Crystal record: AgAl3P2Te2 (P-4m2)

This crystal was built from AgAl3As2Te2 (P-4m2; itself a constructed crystal) by replacing As by P.

Structure relaxed by r2SCAN in our DFT code. Also run on that structure: the hybrid HSE06 (VASP). Relaxed separately: PBEsol (VASP).

Computing times, on virtual CPUs of a shared AMD EPYC server
Method | k-points | One run
r2SCAN (our DFT code) | 6×6×2 | 39 s on 1 CPU
PBEsol (VASP) | 6×6×2 | not given
MGGAC (VASP) | 6×6×2 | not given
HSE06 (VASP) | 4×4×1 | not given
DSH (VASP) | 4×4×1 | not given
One run is the wall time to compute the 8-atom cell from scratch, at fixed geometry with those k-points, plus any analysis of its bands, orbitals and charges, which differs between methods. One run of DSH (VASP) leaves out the run for its permittivity.

Spin-orbit coupling is left out of the properties listed below, though the crystal holds Te. The formation energy's elemental references include orthorhombic P. For the thermal conductivity, force constants were fitted to randomly displaced supercells, with k-meshes of their own, for the phonons' Boltzmann equation with three-phonon, four-phonon and isotope scattering. The crystal is perfect, ordered and at its 0 K volume, and conduction and scattering by electrons are left out. With r2SCAN or PBEsol, half of about 90 measured crystals came within a fifth and nine in ten within a factor of 2, not counting the softest and most anharmonic, for which no value is given. Heat that tunnels between modes is added, by Wigner's formula. A learned potential lacks long-range dipole forces, and is typically 10 to 25% from DFT.

{"space_group": "P-4m2 (No. 115)", "abc_angstrom": [4.053, 4.053, 12.28], "angles": [90, 90, 90], "sites": [["Al", "1d", 0, 0, 0.5], ["Al", "2f", 0.5, 0.5, 0.2869], ["P", "2g", 0, 0.5, 0.3935], ["Ag", "1a", 0, 0, 0], ["Te", "2g", 0.5, 0, 0.154]]}

Method | Band gap (eV) | Formation energy (eV/atom) | Volume per atom (Å³) | Mean lattice thermal conductivity at 300 K (W/(m K))
r2SCAN | 0.87 | −0.534 | 25.21 | 3.34
HSE06 | 1.28 | n/a | n/a | n/a
PBEsol | 0.47 | −0.381 | 24.82 | n/a

In r2SCAN the gap is indirect; the valence edge is mainly Te p; the conduction edge is mainly Al p.

At 0 K, r2SCAN finds no imaginary vibration at the zone centre.